Relaxed structures from a DFT study of one Cl2 molecule in amorphous Si4O5N2

They can include metastable forms, forms that only their symmetry keeps from distorting, and reference structures, such as a clean host or a free molecule. Many lattices were held, and may come from another functional. Learned potentials proposed many of the starting structures, and made any amorphous part.

A cell of the film with one added Cl2 (2 Cl, 20 N, 50 O and 40 Si atoms), relaxed in r2SCAN+rVV10:
112
Lattice="11.4349 -0.0912 0.0639 -0.0918 11.4043 0.1485 0.0654 0.1486 11.1513" pbc="T T T"
O 7.436 5.498 0.289
Si 4.646 2.615 0.397
Si 1.946 7.753 0.448
Si 1.422 10.5 0.444
O 6.204 3.082 0.606
O 0.42 7.304 0.63
Si 7.65 2.353 0.741
N 3.486 3.807 0.925
O 9.134 7.46 0.873
N 7.159 0.728 1.074
O 10.994 2.242 1.104
N 2.956 6.513 1.051
N 2.38 9.287 1.156
O 7.639 9.535 1.207
N 9.696 11.223 1.151
N 4.279 1.18 1.291
O 10.175 5.148 1.269
N 5.605 7.302 1.337
Si 10.502 6.75 1.384
O 0.806 11.414 1.606
Si 5.661 0.284 1.793
Si 10.989 0.766 1.809
Si 8.164 10.945 1.815
Si 6.451 8.7 1.934
O 8.448 3.063 1.967
N 5.245 9.97 1.977
Si 4.174 6.83 2.232
Si 9.234 4.404 2.373
Si 3.591 9.625 2.398
Si 3.269 4.059 2.657
Si 3.36 1.219 2.775
O 8.091 5.448 2.885
O 1.802 1.585 3.024
O 1.692 4.381 3.01
O 10.811 7.108 2.96
O 3.73 8.146 3.12
N 4.308 5.375 3.171
O 7.295 8.12 3.23
O 3.195 10.976 3.258
O 5.753 0.771 3.38
O 10.797 0.924 3.412
O 3.849 2.709 3.385
O 10.35 4.045 3.494
O 7.976 11.048 3.49
Si 7.746 6.698 3.853
Si 0.417 4.254 4.027
Si 0.697 1.448 4.18
Si 7.048 0.51 4.343
Si 10.765 6.877 4.54
Si 5.202 5.247 4.641
O 7.754 1.958 4.709
O 6.431 6.307 4.736
O 0.576 2.89 4.903
O 5.905 3.808 4.917
N 9.098 6.688 4.92
N 0.335 5.621 5.049
O 1.137 0.366 5.262
O -0.017 8.183 5.329
Si 7.186 3.154 5.66
O 4.184 5.582 5.856
N 6.276 11.317 5.988
O 8.237 4.33 6.075
Si 8.734 5.842 6.343
Si 0.456 5.592 6.742
Si 0.434 8.386 6.885
O 1.403 9.665 6.886
Si 0.795 11.168 6.864
O 6.73 2.425 7.038
Si 5.894 1.038 7.171
O 10.257 5.764 7.176
O 8.355 9.996 7.171
Si 6.771 10.216 7.26
O 10.654 11.063 7.275
O 4.377 1.542 7.547
Si 4.454 5.611 7.454
N 8.242 6.916 7.531
N 1.133 6.953 7.515
O 6.188 8.722 7.544
O 0.968 4.324 7.563
O 5.956 6.017 7.802
O 1.61 0.57 7.863
N 10.497 8.493 7.937
O 4.08 4.137 7.982
Si 9.699 9.993 8.025
O 3.633 6.814 8.131
Si 6.785 7.352 8.247
Si 9.741 7.002 8.364
O 6.369 11.352 8.403
Cl 3.692 9.954 8.472
Si 3.846 2.673 8.612
Si 2.206 6.84 8.868
N 2.205 2.637 9.188
Si 1.274 4.05 9.167
Si 1.417 1.136 9.356
O 9.363 10.392 9.581
N 2.156 5.371 9.824
N 9.832 6.367 9.831
O 11.275 3.713 9.95
N 7.05 7.475 9.942
N 11.191 1.06 9.967
O 4.713 2.491 9.956
O 2.147 8.023 9.963
Cl 4.719 9.761 10.149
O 2.301 0.216 10.371
O 4.86 5.708 10.532
O 8.88 2.542 10.7
Si 10.525 2.495 10.696
Si 8.533 6.764 10.737
Si 10.372 10.98 10.701
O 0.188 10.027 10.799
Si 3.344 5.369 11.11
Si 6.15 6.533 11.091

A cell of the film with one added Cl2 (2 Cl, 20 N, 50 O and 40 Si atoms), relaxed in r2SCAN+rVV10:
112
Lattice="11.4349 -0.0912 0.0639 -0.0918 11.4043 0.1485 0.0654 0.1486 11.1513" pbc="T T T"
O 7.437 5.497 0.311
Si 4.667 2.624 0.403
Si 1.979 7.775 0.414
Si 1.469 10.517 0.368
O 6.226 3.083 0.615
O 0.447 7.329 0.603
Si 7.673 2.355 0.745
N 3.495 3.812 0.921
O 9.161 7.461 0.867
N 2.962 6.521 1.037
N 7.194 0.734 1.103
O 11.012 2.278 1.07
N 2.438 9.316 1.09
O 7.679 9.542 1.23
N 9.736 11.227 1.166
O 0.979 0.1 1.347
N 4.308 1.185 1.293
O 10.211 5.16 1.273
N 5.609 7.316 1.328
Si 10.537 6.762 1.376
Si 5.691 0.289 1.812
Si 11.04 0.798 1.762
Si 8.203 10.951 1.843
Si 6.469 8.71 1.926
O 8.481 3.071 1.959
N 5.273 9.979 1.979
Si 4.184 6.83 2.215
Si 9.261 4.413 2.367
Si 3.618 9.642 2.361
Si 3.278 4.062 2.651
Si 3.373 1.22 2.768
O 8.108 5.45 2.871
O 1.703 4.378 3.014
O 10.84 7.12 2.955
O 1.821 1.575 3.056
O 3.72 8.153 3.084
N 4.32 5.379 3.161
O 7.293 8.11 3.229
O 3.2 10.979 3.224
O 5.773 0.755 3.405
O 10.811 0.95 3.356
O 3.865 2.712 3.372
O 10.367 4.054 3.497
O 8.003 11.039 3.516
Si 7.752 6.69 3.846
Si 0.432 4.255 4.034
Si 0.681 1.446 4.175
Si 7.07 0.494 4.372
Si 10.768 6.872 4.535
Si 5.214 5.229 4.632
O 7.77 1.946 4.727
O 6.442 6.289 4.733
O 0.577 2.886 4.907
O 5.912 3.789 4.916
N 9.102 6.668 4.914
N 0.351 5.627 5.049
O 1.01 0.315 5.24
O 11.378 8.088 5.413
Si 7.184 3.132 5.674
Cl 3.791 8.941 5.675
O 4.189 5.558 5.842
N 6.312 11.321 6.027
O 8.243 4.302 6.075
Si 8.734 5.815 6.332
Si 0.459 5.6 6.744
Si 0.341 8.381 6.918
Si 0.667 11.203 6.873
O 1.212 9.7 6.976
O 6.716 2.413 7.057
Si 5.878 1.024 7.198
O 10.255 5.747 7.173
O 8.289 9.968 7.248
Cl 3.787 10.058 7.307
Si 6.707 10.187 7.314
O 10.541 11.106 7.343
Si 4.442 5.598 7.441
N 8.218 6.862 7.528
N 1.098 6.972 7.534
O 4.362 1.541 7.574
O 1 4.336 7.551
O 6.169 8.677 7.598
O 1.543 0.681 7.776
O 5.939 5.979 7.826
O 4.05 4.136 7.979
N 10.414 8.474 7.97
O 3.619 6.814 8.092
Si 9.636 9.983 8.083
Si 6.777 7.308 8.262
Si 9.704 6.961 8.374
O 6.257 11.308 8.458
Si 3.843 2.68 8.63
Si 2.208 6.86 8.854
N 2.209 2.648 9.22
Si 1.28 4.064 9.159
Si 1.41 1.147 9.309
O 9.335 10.38 9.643
N 2.152 5.394 9.822
N 9.815 6.315 9.834
O 11.265 3.719 9.905
O 2.221 8.069 9.929
N 11.199 1.054 9.964
O 4.731 2.515 9.961
N 7.053 7.468 9.951
O 2.337 0.145 10.211
O 4.867 5.708 10.53
O 8.884 2.539 10.687
Si 10.529 2.503 10.668
Si 10.383 10.977 10.716
Si 8.539 6.751 10.752
O 0.202 10.024 10.797
Si 3.347 5.372 11.102
Si 6.155 6.53 11.098

A cell of the film with one added Cl2 (2 Cl, 20 N, 50 O and 40 Si atoms), relaxed in r2SCAN+rVV10:
112
Lattice="11.4349 -0.0912 0.0639 -0.0918 11.4043 0.1485 0.0654 0.1486 11.1513" pbc="T T T"
O 7.416 5.519 0.254
Si 4.666 2.603 0.364
Si 1.985 7.76 0.378
O 0.451 7.28 0.526
Si 1.484 10.502 0.507
O 6.237 3.044 0.556
O 9.211 7.467 0.734
Si 7.674 2.327 0.819
N 3.501 3.804 0.879
N 2.96 6.508 1.008
N 7.188 0.713 1.147
N 2.458 9.261 1.117
O 10.17 5.152 1.232
O 7.657 9.532 1.175
N 4.308 1.191 1.296
O 11.053 2.164 1.314
Si 10.546 6.747 1.331
N 5.589 7.325 1.279
N 9.745 11.153 1.263
O 0.838 11.299 1.738
Si 5.671 0.281 1.817
Si 6.438 8.717 1.874
Si 8.181 10.91 1.863
Si 11.035 0.663 1.969
O 8.406 3.105 2.044
N 5.259 9.979 1.963
Si 4.171 6.835 2.188
Si 9.229 4.443 2.366
Si 3.625 9.614 2.388
Si 3.267 4.063 2.608
Si 3.375 1.215 2.778
O 8.088 5.518 2.798
O 10.856 7.122 2.903
O 1.687 4.379 2.963
O 1.82 1.551 3.099
N 4.304 5.382 3.11
O 3.754 8.135 3.108
O 7.264 8.15 3.182
O 3.214 10.963 3.238
O 3.845 2.724 3.35
O 5.736 0.746 3.413
O 10.348 4.101 3.484
O 7.963 10.994 3.536
O 10.854 0.801 3.578
Si 7.73 6.736 3.789
Si 0.426 4.275 4
Si 0.747 1.449 4.29
Si 7.037 0.48 4.37
Si 10.77 6.894 4.496
Si 5.209 5.244 4.565
O 7.75 1.926 4.71
O 6.425 6.323 4.679
O 5.907 3.798 4.753
N 9.089 6.732 4.831
O 0.578 2.933 4.903
N 0.352 5.641 5.023
O 11.385 8.11 5.379
O 1.259 0.49 5.454
Si 7.141 3.158 5.581
O 4.204 5.542 5.798
O 8.156 4.394 5.906
N 6.259 11.317 6.021
Si 8.669 5.889 6.24
Si 0.413 5.604 6.729
O 6.541 2.486 6.939
Si 0.406 8.391 6.873
O 1.41 9.633 6.882
O 10.221 5.898 7.038
Si 0.847 11.146 6.973
Si 5.789 1.057 7.142
O 8.291 10.06 7.349
Si 6.696 10.248 7.337
O 10.677 11.063 7.305
Si 4.445 5.601 7.396
N 8.176 7 7.41
O 4.26 1.527 7.509
N 1.098 6.956 7.509
O 0.798 4.345 7.637
O 6.076 8.762 7.578
Cl 9.387 2.195 7.722
O 5.94 6.015 7.775
O 4.043 4.145 7.946
N 10.47 8.521 7.95
O 3.621 6.829 8.025
O 1.658 0.359 8.082
Si 9.699 10.036 8.096
Si 6.734 7.377 8.199
Si 9.669 7.037 8.253
O 6.16 11.368 8.436
Si 3.805 2.681 8.58
Cl 8.979 4.006 8.652
Si 2.224 6.858 8.815
N 2.174 2.641 9.145
Si 1.245 4.062 9.207
Si 1.469 1.127 9.473
N 9.702 6.248 9.671
O 9.429 10.415 9.665
N 2.172 5.395 9.78
O 4.69 2.497 9.917
N 7.033 7.496 9.893
O 2.246 8.066 9.896
N 11.273 1.052 10.13
O 11.402 3.703 10.224
O 2.392 0.291 10.53
O 4.86 5.717 10.476
Si 8.505 6.758 10.679
O 0.268 10.029 10.836
Si 10.434 10.971 10.8
O 8.989 2.427 10.898
Si 10.626 2.457 10.899
Si 6.132 6.554 11.044
Si 3.352 5.368 11.067

A cell of the film with one added Cl2 (2 Cl, 20 N, 50 O and 40 Si atoms), relaxed in r2SCAN+rVV10:
112
Lattice="11.4349 -0.0912 0.0639 -0.0918 11.4043 0.1485 0.0654 0.1486 11.1513" pbc="T T T"
O 7.389 5.49 0.325
Si 4.628 2.594 0.403
Si 1.935 7.747 0.441
Si 1.439 10.483 0.465
O 6.187 3.054 0.623
O 0.405 7.292 0.638
Si 7.629 2.335 0.827
N 3.463 3.788 0.928
O 9.124 7.437 0.889
N 7.154 0.71 1.148
N 2.925 6.502 1.061
N 2.411 9.269 1.144
O 10.984 2.219 1.197
O 7.631 9.523 1.242
N 9.696 11.181 1.236
N 4.274 1.164 1.309
O 10.161 5.125 1.312
Si 10.492 6.73 1.409
N 5.565 7.302 1.353
O 0.815 11.383 1.636
Si 5.646 0.263 1.833
Si 10.998 0.727 1.874
Si 6.426 8.69 1.947
Si 8.152 10.918 1.886
N 5.236 9.958 2.011
O 8.407 3.054 2.057
Si 4.135 6.828 2.242
Si 9.216 4.393 2.422
Si 3.587 9.609 2.414
Si 3.241 4.049 2.654
Si 3.358 1.2 2.792
O 8.069 5.445 2.901
O 1.662 4.385 2.997
O 10.789 7.082 2.992
O 1.798 1.545 3.052
O 3.701 8.134 3.144
N 4.262 5.374 3.167
O 7.27 8.105 3.244
O 3.181 10.956 3.272
O 5.705 0.748 3.426
O 3.817 2.703 3.388
O 10.811 0.872 3.481
O 10.332 4.021 3.542
O 7.93 11.01 3.561
Si 7.708 6.685 3.871
Si 0.413 4.257 4.036
Si 0.721 1.401 4.226
Si 6.985 0.463 4.406
Si 5.161 5.237 4.623
Si 10.721 6.852 4.577
O 6.381 6.305 4.742
O 7.685 1.906 4.793
O 5.862 3.789 4.795
O 0.646 2.884 4.893
N 9.051 6.647 4.948
N 0.305 5.6 5.087
O 1.144 0.348 5.342
O 11.35 8.072 5.438
Si 7.046 3.126 5.663
O 4.16 5.523 5.861
N 6.18 11.261 6.038
O 8.054 4.327 6.125
Si 8.642 5.81 6.367
Cl 10.333 2.383 6.632
Si 0.387 5.566 6.787
Si 0.358 8.362 6.936
Si 0.765 11.106 6.925
O 6.398 2.426 6.977
O 1.37 9.605 6.96
Si 5.683 0.979 7.172
O 10.173 5.713 7.196
O 8.227 10.003 7.343
O 10.613 10.95 7.289
Si 6.633 10.182 7.35
Si 4.396 5.569 7.462
N 8.16 6.902 7.545
O 4.168 1.457 7.584
O 0.951 4.329 7.618
N 1.04 6.928 7.57
O 6.043 8.688 7.615
O 1.547 0.502 7.944
O 5.888 5.977 7.853
O 4.004 4.102 7.995
N 10.406 8.45 7.977
Cl 9.024 2.014 8.072
O 3.561 6.788 8.092
Si 9.63 9.956 8.1
Si 6.706 7.323 8.283
Si 9.66 6.955 8.384
O 6.085 11.293 8.455
Si 3.765 2.644 8.641
Si 2.163 6.829 8.878
N 2.147 2.62 9.246
Si 1.23 4.043 9.22
Si 1.395 1.106 9.419
O 9.36 10.371 9.664
N 9.761 6.302 9.844
N 2.118 5.371 9.855
O 4.683 2.478 9.959
O 11.245 3.696 10.025
N 7.001 7.472 9.972
O 2.176 8.041 9.955
N 11.198 1.028 10.086
O 2.33 0.181 10.389
O 4.826 5.701 10.543
O 8.876 2.517 10.817
Si 10.522 2.471 10.787
Si 8.492 6.743 10.768
O 0.196 9.996 10.845
Si 10.372 10.945 10.783
Si 3.314 5.357 11.125
Si 6.109 6.526 11.117

A cell of the film with one added Cl2 (2 Cl, 20 N, 50 O and 40 Si atoms), relaxed in r2SCAN+rVV10:
112
Lattice="11.4349 -0.0912 0.0639 -0.0918 11.4043 0.1485 0.0654 0.1486 11.1513" pbc="T T T"
Si 4.684 2.627 0.34
O 7.453 5.562 0.267
Si 2.02 7.819 0.425
Si 1.557 10.568 0.379
O 6.252 3.071 0.546
O 0.486 7.38 0.633
Si 7.715 2.402 0.785
O 9.188 7.501 0.839
N 3.531 3.834 0.888
N 3 6.559 1.048
O 11.076 2.318 1.118
N 2.517 9.357 1.099
N 7.295 0.778 1.192
N 9.812 11.245 1.185
N 4.356 1.194 1.266
O 10.241 5.2 1.26
N 5.66 7.368 1.336
O 1.063 0.148 1.362
Si 10.558 6.805 1.371
O 7.792 9.533 1.394
Si 5.756 0.328 1.812
Si 11.114 0.823 1.779
Si 8.298 10.98 1.905
O 8.478 3.137 2.012
Si 6.522 8.734 2.011
N 5.347 10.016 2.025
Si 4.227 6.871 2.223
Si 9.299 4.467 2.372
Si 3.687 9.669 2.387
Si 3.325 4.089 2.622
Si 3.429 1.243 2.759
O 8.145 5.52 2.838
O 1.752 4.398 3.013
O 10.825 7.149 2.962
O 1.886 1.589 3.1
N 4.37 5.402 3.14
O 3.783 8.186 3.111
O 3.922 2.742 3.332
O 7.272 8.119 3.343
O 3.277 11.007 3.255
O 5.841 0.845 3.379
O 10.869 0.963 3.37
O 10.411 4.107 3.496
O 8.111 11.062 3.563
Si 7.78 6.69 3.886
Si 0.48 4.283 4.036
Si 0.73 1.464 4.2
Si 7.137 0.522 4.33
Si 10.794 6.883 4.542
Si 5.238 5.223 4.623
O 7.83 1.951 4.751
O 6.499 6.235 4.782
O 0.611 2.913 4.911
O 5.908 3.768 4.884
N 9.136 6.62 4.938
N 0.395 5.654 5.057
O 1.037 0.327 5.264
O -0.018 8.209 5.327
Si 7.137 3.082 5.685
O 4.203 5.577 5.816
N 6.283 11.255 5.866
O 8.192 4.237 6.159
Si 8.726 5.751 6.339
Si 0.462 5.627 6.755
Si 0.348 8.422 6.906
Si 0.64 11.188 6.879
Si 5.565 0.912 6.962
O 6.523 2.263 6.955
O 1.289 9.71 7.01
Si 6.467 10.057 7.133
O 10.249 5.717 7.172
O 10.475 11.047 7.231
O 6.051 8.5 7.341
O 4.141 1.625 7.395
Si 4.416 5.617 7.42
N 8.196 6.817 7.51
O 8.051 10.049 7.498
O 1.01 4.37 7.564
N 1.061 7.008 7.564
O 1.444 0.688 7.805
N 10.336 8.493 7.85
O 5.919 5.901 7.863
O 3.975 4.179 7.963
O 3.602 6.859 8.036
O 5.373 10.943 7.996
Si 9.549 9.991 8.057
Si 6.74 7.266 8.2
Si 9.691 6.974 8.325
Si 3.784 2.706 8.568
Si 2.217 6.906 8.852
N 2.184 2.683 9.218
Si 1.29 4.113 9.172
Si 1.408 1.183 9.326
Cl 7.302 0.892 9.38
O 9.473 10.343 9.65
N 2.172 5.442 9.825
N 9.84 6.385 9.806
O 4.699 2.518 9.89
O 11.29 3.781 9.945
N 7.037 7.526 9.89
O 2.258 8.106 9.938
N 11.215 1.102 10.006
O 2.383 0.211 10.213
Cl 6.613 10.554 10.236
O 4.882 5.773 10.523
Si 10.584 2.562 10.723
Si 8.56 6.812 10.717
Si 10.459 10.995 10.734
O 8.954 2.668 10.764
O 0.292 10.065 10.821
Si 3.372 5.415 11.097
Si 6.17 6.599 11.078
